Relaxed surfaces of PtAu4 (I4/m)

Miller indices refer to the conventional cell with roughly a = 6.5 Å, c = 4.1 Å. A slab's termination, or an adsorbate's site, needn't be the most stable one. Unless it was free, the lattice is the bulk crystal's, which may come from another functional.

A (121) slab (24 Au and 6 Pt atoms), relaxed in r2SCAN:
30
Lattice="4.992 0 0 -2.4585 7.2268 0 0 0 26.026" pbc="T T F"
Au 3.316 2.92 7.044
Au 0.827 1.466 7.076
Au -1.653 5.766 7.089
Au 0.871 7.193 7.09
Pt 0.822 4.316 7.21
Pt 4.986 0.006 9.47
Au 2.497 1.446 9.475
Au 0.016 2.875 9.487
Au 2.507 4.349 9.496
Au 0.017 5.804 9.486
Au 1.658 0.027 11.835
Au 4.175 1.468 11.819
Pt 1.685 2.906 11.835
Au 1.714 5.8 11.836
Au -0.807 4.345 11.854
Au 3.35 0.029 14.207
Au 0.875 1.47 14.191
Au 3.352 2.923 14.19
Au 0.882 4.378 14.172
Pt -1.611 5.817 14.191
Au 0.058 2.919 16.54
Au 2.56 4.375 16.53
Au 0.059 5.848 16.539
Au 0.037 0.051 16.551
Pt 2.539 1.49 16.556
Pt -0.747 4.408 18.816
Au 4.196 1.531 18.936
Au 1.728 2.958 18.937
Au 1.707 0.031 18.95
Au 1.751 5.804 18.982

A (231) slab (28 Au and 7 Pt atoms), relaxed in r2SCAN:
35
Lattice="4.992 0 0 -0.7696 10.405 0 0 0 25.3544" pbc="T T F"
Au 4.356 2.851 7.351
Au 1.819 1.579 7.563
Pt 4.25 0.177 7.912
Au 0.962 9.235 8.001
Au 3.449 7.865 8.301
Au 0.954 6.47 8.601
Au 3.441 5.097 8.857
Pt 0.967 3.784 9.37
Au 3.363 2.342 9.861
Au 0.839 0.917 10.143
Au 2.573 9.835 10.413
Au 0.061 8.439 10.669
Pt 2.561 7.004 10.939
Au 0.049 5.641 11.285
Au 2.54 4.277 11.714
Au 0.07 2.864 12.103
Au 2.521 1.435 12.418
Pt 0 0 12.677
Au 1.701 8.97 12.937
Au 4.152 7.541 13.251
Au 1.682 6.128 13.641
Au 4.174 4.764 14.069
Pt 1.661 3.401 14.416
Au 4.162 1.966 14.685
Au 1.649 0.57 14.942
Au 3.383 9.488 15.211
Au 0.859 8.063 15.494
Pt 3.255 6.621 15.984
Au 0.781 5.308 16.497
Au 3.269 3.935 16.753
Au 0.773 2.54 17.053
Au 3.261 1.17 17.354
Pt -0.028 10.228 17.442
Au 2.403 8.826 17.791
Au -0.134 7.554 18.003

A (110) slab (12 Au and 3 Pt atoms), relaxed in r2SCAN:
15
Lattice="4.1064 0 0 2.0532 4.5502 0 0 0 26.9593" pbc="T T F"
Au 4.106 0.8 7.3
Au 2.053 2.637 7.935
Pt 4.106 4.469 8.904
Au 4.106 1.831 9.865
Au 2.053 3.658 10.724
Au 2.053 0.887 11.668
Au 4.106 2.732 12.582
Pt 0 0 13.48
Au 2.053 1.819 14.377
Au 4.106 3.663 15.291
Au 4.106 0.892 16.235
Au 2.053 2.719 17.094
Pt 2.053 0.081 18.056
Au 4.106 1.913 19.024
Au 2.053 3.75 19.66

A (101) slab (20 Au and 5 Pt atoms), relaxed in r2SCAN:
25
Lattice="4.992 0 0 0.8445 4.92 0 0 0 30.8252" pbc="T T F"
Au 5.025 2.461 7.3
Au 2.493 1.215 7.776
Pt 5.797 4.89 8.439
Au 3.275 3.69 9.101
Au 0.837 2.411 9.928
Au 3.358 1.115 10.561
Au 1.689 4.769 11.251
Pt 4.157 3.504 11.951
Au 1.664 2.249 12.659
Au 4.134 0.965 13.324
Au 2.498 4.61 14.035
Au 4.966 3.33 14.717
Pt 2.459 2.073 15.413
Au 4.944 0.815 16.108
Au 3.264 4.455 16.79
Au 0.783 3.18 17.501
Au 3.253 1.896 18.166
Pt 0.76 0.641 18.874
Au 4.072 4.296 19.574
Au 1.559 3.03 20.264
Au 4.08 1.734 20.897
Au 1.642 0.455 21.724
Pt 4.956 4.175 22.387
Au 2.424 2.93 23.049
Au 4.884 1.684 23.525
